Relaxed structures from a DFT study of C2F6 adsorbed on hydroxylated α-Al2O3(0001), with 15.3 bridging OH per nm²

They can include metastable forms and reference structures, such as a clean host or a free molecule. Learned potentials proposed many of the starting structures, and made any amorphous part.

The free adsorbate (C2F6), relaxed in r2SCAN+rVV10:
8
C2F6
F -1.014 -1.421 0.145
C -0.758 -0.115 0.102
F -1.149 0.443 1.246
F -1.438 0.431 -0.904
C 0.758 0.115 -0.103
F 1.149 -0.445 -1.246
F 1.437 -0.429 0.905
F 1.014 1.421 -0.146

A slab (Al49C2F6H21O84), relaxed in r2SCAN+rVV10 with the first 35 atoms held:
162
Lattice="12.5758 0 0 -6.2879 10.891 0 0 0 28" pbc="T T F"
Al 0.001 0 5
Al 8.085 1.556 5
Al 3.594 3.112 5
Al -0.897 4.668 5
Al 7.187 6.224 5
Al 2.696 7.78 5
Al -1.796 9.335 5
O 11.002 0.59 5.137
O 1.299 1.069 5.137
O 3.871 1.453 5.137
O 6.511 2.146 5.137
O 9.383 2.625 5.137
O -0.621 3.009 5.137
O 2.019 3.702 5.137
O 4.892 4.181 5.137
O 7.464 4.565 5.137
O -2.472 5.258 5.137
O 0.401 5.737 5.137
O 2.972 6.121 5.137
O 5.612 6.814 5.137
O -4.091 7.293 5.137
O -1.519 7.677 5.137
O 1.121 8.369 5.137
O 3.994 8.848 5.137
O 6.565 9.233 5.137
O -3.37 9.925 5.137
O -0.498 10.404 5.137
O 2.074 10.789 5.137
Al 5.391 1.038 6.002
Al 0.899 2.594 6.002
Al 8.984 4.149 6.002
Al 4.492 5.705 6.002
Al 0.001 7.261 6.002
Al -4.49 8.817 6.002
Al 3.594 10.373 6.002
Al 2.696 0.519 6.281
Al 10.78 2.075 6.281
Al 6.289 3.631 6.281
Al 1.797 5.187 6.281
Al -2.694 6.743 6.281
Al 5.39 8.299 6.281
Al 0.899 9.854 6.281
O 4.275 0.065 7.281
O 6.789 0.559 7.278
O 9.598 0.933 7.279
O -0.217 1.621 7.281
O 2.297 2.115 7.278
O 5.106 2.489 7.279
O 7.868 3.177 7.281
O 10.382 3.671 7.278
O 0.614 4.045 7.279
O 3.377 4.733 7.28
O 5.89 5.227 7.278
O 8.699 5.601 7.279
O -1.115 6.289 7.281
O 1.399 6.782 7.278
O 4.208 7.156 7.279
O 6.97 7.845 7.281
O -3.092 8.338 7.278
O -0.284 8.712 7.279
O 2.478 9.401 7.28
O 4.992 9.894 7.278
O -4.775 10.268 7.279
Al 8.086 1.554 8.151
Al 3.594 3.11 8.15
Al -0.897 4.666 8.151
Al 7.187 6.222 8.151
Al 2.696 7.778 8.151
Al -1.795 9.334 8.151
Al -6.287 10.889 8.151
Al 5.387 1.038 8.611
Al 0.895 2.594 8.611
Al 8.98 4.15 8.611
Al 4.488 5.706 8.611
Al -0.003 7.262 8.611
Al -4.494 8.817 8.611
Al 3.59 10.373 8.612
O 8.359 0.121 9.464
O 11.185 0.478 9.468
O 1.111 0.964 9.466
O 3.868 1.676 9.463
O 6.694 2.033 9.468
O 9.196 2.52 9.467
O -0.624 3.232 9.463
O 2.202 3.589 9.467
O 4.705 4.075 9.465
O 7.461 4.788 9.463
O -2.289 5.145 9.468
O 0.213 5.632 9.466
O 2.97 6.344 9.463
O 5.795 6.701 9.468
O 8.298 7.188 9.467
O -1.522 7.9 9.464
O 1.304 8.257 9.468
O 3.806 8.744 9.466
O 6.563 9.456 9.464
O -3.187 9.813 9.468
O -0.685 10.3 9.467
Al 2.695 0.517 10.386
Al 10.78 2.073 10.387
Al 6.289 3.629 10.386
Al 1.797 5.184 10.386
Al -2.694 6.74 10.387
Al 5.39 8.297 10.386
Al 0.899 9.852 10.387
Al 12.553 0.02 10.723
Al 8.062 1.576 10.723
Al 3.571 3.131 10.721
Al -0.921 4.687 10.722
Al 7.164 6.243 10.721
Al 2.672 7.799 10.722
Al -1.82 9.355 10.723
O 6.937 0.443 11.611
H 4.821 0.6 11.65
O 9.603 1.099 11.568
O -0.423 1.542 11.629
O 2.445 1.999 11.608
H 0.33 2.157 11.649
O 5.111 2.653 11.566
O 7.66 3.097 11.63
O -2.046 3.555 11.61
O 0.62 4.211 11.568
O 3.172 4.655 11.624
O 6.038 5.11 11.606
H 3.925 5.271 11.636
O 8.705 5.766 11.568
O -1.322 6.208 11.629
O 1.547 6.666 11.61
O 4.213 7.323 11.566
O 6.762 7.764 11.63
O -2.944 8.222 11.611
O -0.278 8.878 11.568
O 2.271 9.32 11.63
O 5.141 9.778 11.611
O -4.769 10.434 11.568
O -2.221 10.877 11.629
H 8.413 3.712 11.651
H -0.568 6.823 11.65
H 7.515 8.378 11.651
H 3.024 9.935 11.65
H 7.335 0.156 12.437
H 2.842 1.71 12.433
H -1.649 3.269 12.436
H 6.43 4.826 12.435
H 1.938 6.38 12.439
H -2.547 7.936 12.436
H 5.539 9.491 12.436
H 9.772 1.357 12.473
H 5.284 2.902 12.474
H 0.784 4.474 12.472
H 8.873 6.024 12.473
H 4.379 7.586 12.471
H -0.109 9.135 12.474
H -4.601 10.693 12.473
F 4.514 5.714 14.176
F 3.336 3.21 14.353
F 1.899 4.845 14.455
C 2.906 4.233 15.084
C 4.059 5.235 15.33
F 5.055 4.617 15.966
F 3.621 6.245 16.081
F 2.46 3.773 16.252

A slab (Al49C2F6H21O84), relaxed in r2SCAN+rVV10 with the first 35 atoms held:
162
Lattice="12.5758 0 0 -6.2879 10.891 0 0 0 28" pbc="T T F"
Al 0.001 0 5
Al 8.085 1.556 5
Al 3.594 3.112 5
Al -0.897 4.668 5
Al 7.187 6.224 5
Al 2.696 7.78 5
Al -1.796 9.335 5
O 11.002 0.59 5.137
O 1.299 1.069 5.137
O 3.871 1.453 5.137
O 6.511 2.146 5.137
O 9.383 2.625 5.137
O -0.621 3.009 5.137
O 2.019 3.702 5.137
O 4.892 4.181 5.137
O 7.464 4.565 5.137
O -2.472 5.258 5.137
O 0.401 5.737 5.137
O 2.972 6.121 5.137
O 5.612 6.814 5.137
O -4.091 7.293 5.137
O -1.519 7.677 5.137
O 1.121 8.369 5.137
O 3.994 8.848 5.137
O 6.565 9.233 5.137
O -3.37 9.925 5.137
O -0.498 10.404 5.137
O 2.074 10.789 5.137
Al 5.391 1.038 6.002
Al 0.899 2.594 6.002
Al 8.984 4.149 6.002
Al 4.492 5.705 6.002
Al 0.001 7.261 6.002
Al -4.49 8.817 6.002
Al 3.594 10.373 6.002
Al 2.696 0.519 6.281
Al 10.78 2.075 6.281
Al 6.289 3.631 6.281
Al 1.797 5.187 6.281
Al -2.694 6.743 6.281
Al 5.391 8.299 6.281
Al 0.899 9.854 6.281
O 4.275 0.066 7.28
O 6.789 0.559 7.278
O 9.598 0.933 7.279
O -0.216 1.622 7.281
O 2.297 2.115 7.278
O 5.107 2.489 7.279
O 7.869 3.177 7.281
O 10.382 3.671 7.278
O 0.615 4.045 7.279
O 3.377 4.733 7.281
O 5.891 5.227 7.278
O 8.7 5.601 7.279
O -1.114 6.289 7.281
O 1.399 6.782 7.278
O 4.208 7.157 7.279
O 6.97 7.845 7.281
O -3.092 8.338 7.278
O -0.283 8.712 7.279
O 2.479 9.401 7.28
O 4.992 9.894 7.279
O -4.775 10.268 7.279
Al -1.795 9.334 8.15
Al 0.002 -0.001 8.151
Al 8.086 1.555 8.151
Al 3.595 3.111 8.151
Al -0.897 4.667 8.151
Al 7.188 6.222 8.151
Al 2.696 7.778 8.151
Al 5.388 1.039 8.611
Al 0.896 2.595 8.611
Al 8.98 4.15 8.612
Al 4.489 5.706 8.611
Al -0.002 7.262 8.611
Al -4.494 8.818 8.611
Al 3.591 10.374 8.611
O 8.361 0.121 9.463
O 11.186 0.478 9.468
O 1.112 0.965 9.466
O 3.868 1.678 9.463
O 6.694 2.034 9.468
O 9.197 2.521 9.466
O -0.623 3.233 9.464
O 2.203 3.591 9.467
O 4.705 4.077 9.466
O 7.462 4.789 9.464
O -2.289 5.146 9.468
O 0.214 5.633 9.466
O 2.971 6.344 9.464
O 5.796 6.702 9.468
O 8.298 7.188 9.467
O -1.521 7.9 9.463
O 1.306 8.257 9.467
O 3.808 8.744 9.466
O 6.564 9.457 9.464
O -3.187 9.813 9.467
O -0.684 10.299 9.464
Al 2.696 0.518 10.386
Al 10.781 2.074 10.387
Al 6.289 3.629 10.387
Al 1.798 5.186 10.387
Al -2.694 6.742 10.387
Al 5.392 8.298 10.387
Al 0.901 9.853 10.385
Al 12.555 0.021 10.723
Al 8.063 1.576 10.722
Al 3.571 3.133 10.721
Al -0.921 4.689 10.722
Al 7.164 6.244 10.723
Al 2.674 7.8 10.722
Al -1.817 9.355 10.72
O 6.938 0.443 11.607
H 4.825 0.608 11.629
O 9.604 1.099 11.567
O -0.422 1.542 11.628
O 2.444 2.002 11.606
H 0.331 2.157 11.648
O 5.112 2.655 11.567
O 7.662 3.097 11.629
O -2.045 3.555 11.61
O 0.62 4.213 11.569
O 3.17 4.654 11.629
O 6.04 5.111 11.611
H 3.924 5.269 11.649
O 8.706 5.769 11.569
O -1.321 6.21 11.629
O 1.549 6.667 11.611
H -0.568 6.825 11.648
O 4.215 7.323 11.568
O 6.764 7.765 11.629
O -2.941 8.225 11.612
H 7.517 8.38 11.65
O -0.275 8.878 11.563
O 2.272 9.321 11.629
O 5.143 9.779 11.611
O -4.767 10.437 11.57
O -2.214 10.881 11.619
H 8.415 3.712 11.65
H 3.025 9.937 11.65
H 7.328 0.157 12.436
H 2.823 1.725 12.443
H -1.648 3.269 12.436
H 6.437 4.825 12.436
H 1.948 6.381 12.435
H -2.542 7.94 12.437
H 5.54 9.493 12.436
H 9.773 1.357 12.473
H 5.277 2.914 12.473
H 0.786 4.476 12.473
H 8.873 6.029 12.474
H 4.383 7.582 12.473
H -0.1 9.12 12.471
H -4.603 10.702 12.475
F 5.202 0.838 14.214
F -1.714 9.651 14.346
F 3.093 0.354 14.455
C -1.948 10.889 14.776
C 4.503 0.045 16.314
F -0.543 10.587 16.646
F 4.265 1.278 16.756
F -2.643 10.094 16.888

A slab (Al49C2F6H21O84), relaxed in r2SCAN+rVV10 with the first 35 atoms held:
162
Lattice="12.5758 0 0 -6.2879 10.891 0 0 0 28" pbc="T T F"
Al 0.001 0 5
Al 8.085 1.556 5
Al 3.594 3.112 5
Al -0.897 4.668 5
Al 7.187 6.224 5
Al 2.696 7.78 5
Al -1.796 9.335 5
O 11.002 0.59 5.137
O 1.299 1.069 5.137
O 3.871 1.453 5.137
O 6.511 2.146 5.137
O 9.383 2.625 5.137
O -0.621 3.009 5.137
O 2.019 3.702 5.137
O 4.892 4.181 5.137
O 7.464 4.565 5.137
O -2.472 5.258 5.137
O 0.401 5.737 5.137
O 2.972 6.121 5.137
O 5.612 6.814 5.137
O -4.091 7.293 5.137
O -1.519 7.677 5.137
O 1.121 8.369 5.137
O 3.994 8.848 5.137
O 6.565 9.233 5.137
O -3.37 9.925 5.137
O -0.498 10.404 5.137
O 2.074 10.789 5.137
Al 5.391 1.038 6.002
Al 0.899 2.594 6.002
Al 8.984 4.149 6.002
Al 4.492 5.705 6.002
Al 0.001 7.261 6.002
Al -4.49 8.817 6.002
Al 3.594 10.373 6.002
Al 2.696 0.519 6.281
Al 10.78 2.075 6.281
Al 6.289 3.631 6.281
Al 1.797 5.187 6.281
Al -2.694 6.743 6.281
Al 5.39 8.299 6.281
Al 0.899 9.854 6.281
O 4.275 0.066 7.281
O 6.789 0.559 7.278
O 9.598 0.933 7.279
O -0.216 1.621 7.281
O 2.297 2.115 7.278
O 5.106 2.489 7.279
O 7.868 3.177 7.281
O 10.382 3.671 7.278
O 0.615 4.045 7.279
O 3.377 4.733 7.281
O 5.89 5.226 7.278
O 8.699 5.601 7.279
O -1.115 6.289 7.281
O 1.399 6.782 7.278
O 4.208 7.156 7.279
O 6.97 7.845 7.281
O -3.092 8.338 7.278
O -0.284 8.712 7.279
O 2.478 9.4 7.28
O 4.992 9.894 7.278
O -4.775 10.268 7.279
Al 8.086 1.555 8.151
Al 3.594 3.11 8.151
Al -0.897 4.666 8.151
Al 7.187 6.222 8.151
Al 2.696 7.778 8.15
Al -1.795 9.334 8.151
Al -6.287 10.889 8.151
Al 5.387 1.038 8.612
Al 0.895 2.594 8.612
Al 8.98 4.15 8.612
Al 4.489 5.706 8.611
Al -0.003 7.261 8.611
Al -4.494 8.817 8.612
Al 3.591 10.373 8.611
O 8.36 0.12 9.463
O 11.185 0.478 9.468
O 1.112 0.964 9.467
O 3.868 1.676 9.464
O 6.694 2.034 9.468
O 9.196 2.52 9.466
O -0.623 3.232 9.464
O 2.202 3.59 9.468
O 4.705 4.076 9.467
O 7.461 4.788 9.464
O -2.289 5.146 9.468
O 0.213 5.632 9.466
O 2.97 6.344 9.463
O 5.796 6.701 9.467
O 8.298 7.188 9.467
O -1.522 7.9 9.463
O 1.304 8.257 9.467
O 3.807 8.743 9.465
O 6.563 9.456 9.463
O -3.187 9.813 9.468
O -0.685 10.3 9.466
Al 2.696 0.517 10.387
Al 10.78 2.073 10.387
Al 6.289 3.629 10.387
Al 1.797 5.185 10.386
Al -2.694 6.741 10.387
Al 5.391 8.296 10.386
Al 0.899 9.852 10.386
Al 12.553 0.02 10.722
Al 8.062 1.576 10.722
Al 3.57 3.132 10.723
Al -0.921 4.688 10.723
Al 7.164 6.244 10.723
Al 2.673 7.798 10.721
Al -1.819 9.355 10.722
O 6.938 0.442 11.611
H 4.821 0.601 11.65
O 9.603 1.098 11.567
O -0.424 1.54 11.63
O 2.446 1.999 11.61
O 5.112 2.655 11.568
O 7.661 3.097 11.629
O -2.046 3.555 11.611
O 0.621 4.211 11.568
O 3.17 4.654 11.629
O 6.039 5.111 11.611
H 3.923 5.269 11.648
O 8.705 5.767 11.568
O -1.321 6.209 11.63
O 1.548 6.667 11.609
O 4.215 7.32 11.565
O 6.762 7.765 11.629
O -2.943 8.222 11.611
O -0.278 8.878 11.568
O 2.274 9.321 11.626
O 5.139 9.779 11.608
H 3.027 9.937 11.64
O -4.769 10.433 11.567
O -2.22 10.877 11.629
H 0.33 2.155 11.651
H 8.415 3.711 11.65
H -0.568 6.824 11.651
H 7.514 8.381 11.651
H 7.337 0.159 12.437
H 2.842 1.713 12.437
H -1.648 3.268 12.436
H 6.437 4.824 12.436
H 1.944 6.379 12.435
H -2.544 7.936 12.436
H 5.527 9.493 12.438
H 9.769 1.353 12.474
H 5.28 2.913 12.473
H 0.789 4.47 12.473
H 8.875 6.024 12.473
H 4.388 7.574 12.47
H -0.117 9.143 12.472
H -4.599 10.688 12.473
F 1.159 8.218 14.308
F 3.83 8.945 14.392
F 2.488 10.659 14.39
C 2.91 9.608 15.092
C 1.721 8.675 15.425
F 2.153 7.643 16.147
F 0.809 9.349 16.127
F 3.462 10.042 16.224

A slab (Al49C2F6H21O84), relaxed in r2SCAN+rVV10 with the first 35 atoms held:
162
Lattice="12.5758 0 0 -6.2879 10.891 0 0 0 28" pbc="T T F"
Al 0.001 0 5
Al 8.085 1.556 5
Al 3.594 3.112 5
Al -0.897 4.668 5
Al 7.187 6.224 5
Al 2.696 7.78 5
Al -1.796 9.335 5
O 11.002 0.59 5.137
O 1.299 1.069 5.137
O 3.871 1.453 5.137
O 6.511 2.146 5.137
O 9.383 2.625 5.137
O -0.621 3.009 5.137
O 2.019 3.702 5.137
O 4.892 4.181 5.137
O 7.464 4.565 5.137
O -2.472 5.258 5.137
O 0.401 5.737 5.137
O 2.972 6.121 5.137
O 5.612 6.814 5.137
O -4.091 7.293 5.137
O -1.519 7.677 5.137
O 1.121 8.369 5.137
O 3.994 8.848 5.137
O 6.565 9.233 5.137
O -3.37 9.925 5.137
O -0.498 10.404 5.137
O 2.074 10.789 5.137
Al 5.391 1.038 6.002
Al 0.899 2.594 6.002
Al 8.984 4.149 6.002
Al 4.492 5.705 6.002
Al 0.001 7.261 6.002
Al -4.49 8.817 6.002
Al 3.594 10.373 6.002
Al 2.696 0.519 6.281
Al 10.78 2.075 6.281
Al 6.289 3.631 6.281
Al 1.797 5.187 6.281
Al -2.694 6.743 6.281
Al 5.39 8.299 6.281
Al 0.899 9.854 6.281
O 4.275 0.066 7.281
O 6.789 0.559 7.279
O 9.598 0.933 7.28
O -0.216 1.621 7.281
O 2.297 2.115 7.278
O 5.107 2.489 7.279
O 7.868 3.177 7.281
O 10.382 3.67 7.278
O 0.615 4.044 7.279
O 3.377 4.733 7.281
O 5.891 5.227 7.278
O 8.699 5.601 7.279
O -1.115 6.289 7.28
O 1.399 6.783 7.279
O 4.208 7.156 7.28
O 6.97 7.845 7.281
O -3.092 8.338 7.278
O -0.283 8.712 7.279
O 2.479 9.4 7.281
O 4.992 9.894 7.279
O -4.775 10.268 7.279
Al 8.086 1.554 8.152
Al 3.595 3.11 8.151
Al -0.897 4.666 8.15
Al 7.188 6.222 8.151
Al 2.696 7.778 8.152
Al -1.795 9.334 8.151
Al -6.287 10.889 8.151
Al 5.387 1.038 8.612
Al 0.896 2.594 8.611
Al 8.98 4.15 8.612
Al 4.489 5.706 8.612
Al -0.002 7.262 8.611
Al -4.494 8.818 8.612
Al 3.591 10.373 8.612
O 8.36 0.121 9.464
O 11.185 0.478 9.469
O 1.112 0.965 9.467
O 3.869 1.676 9.464
O 6.694 2.034 9.469
O 9.196 2.521 9.467
O -0.623 3.232 9.463
O 2.203 3.589 9.467
O 4.705 4.076 9.467
O 7.462 4.788 9.464
O -2.289 5.144 9.468
O 0.214 5.631 9.465
O 2.97 6.344 9.464
O 5.796 6.701 9.469
O 8.298 7.188 9.466
O -1.522 7.9 9.463
O 1.304 8.257 9.469
O 3.807 8.743 9.467
O 6.563 9.456 9.464
O -3.187 9.813 9.468
O -0.685 10.299 9.467
Al 2.696 0.517 10.387
Al 10.78 2.073 10.387
Al 6.289 3.629 10.388
Al 1.798 5.184 10.386
Al -2.694 6.741 10.386
Al 5.391 8.296 10.387
Al 0.899 9.852 10.388
Al 12.553 0.02 10.723
Al 8.062 1.576 10.723
Al 3.571 3.132 10.723
Al -0.919 4.686 10.72
Al 7.165 6.244 10.722
Al 2.672 7.799 10.723
Al -1.819 9.355 10.722
O 6.937 0.443 11.61
O 9.604 1.1 11.569
O -0.423 1.542 11.629
O 2.447 1.999 11.611
H 0.331 2.156 11.648
O 5.112 2.655 11.569
O 7.662 3.097 11.63
O -2.042 3.556 11.614
O 0.622 4.208 11.564
O 3.17 4.653 11.629
O 6.041 5.111 11.611
O 8.706 5.767 11.569
O -1.317 6.211 11.622
O 1.546 6.666 11.61
H -0.564 6.828 11.632
O 4.214 7.322 11.569
O 6.764 7.765 11.629
O -2.945 8.223 11.607
H 7.517 8.379 11.649
O -0.278 8.877 11.567
O 2.271 9.32 11.63
O 5.141 9.778 11.611
O -4.769 10.435 11.569
O -2.22 10.876 11.63
H 4.822 0.599 11.651
H 8.415 3.712 11.653
H 3.922 5.269 11.65
H 3.024 9.934 11.652
H 7.332 0.155 12.437
H 2.846 1.713 12.436
H -1.637 3.264 12.435
H 6.439 4.825 12.437
H 1.937 6.378 12.439
H -2.556 7.95 12.441
H 5.539 9.492 12.437
H 9.769 1.363 12.474
H 5.28 2.916 12.474
H 0.792 4.462 12.47
H 8.87 6.027 12.474
H 4.382 7.58 12.474
H -0.108 9.123 12.475
H -4.602 10.696 12.473
F -1.289 7.447 14.345
F -2.319 5.531 14.394
F -0.144 5.595 14.366
C -1.245 6.197 14.81
C -1.226 6.227 16.357
F -1.191 4.984 16.832
F -2.319 6.837 16.811
F -0.15 6.887 16.783
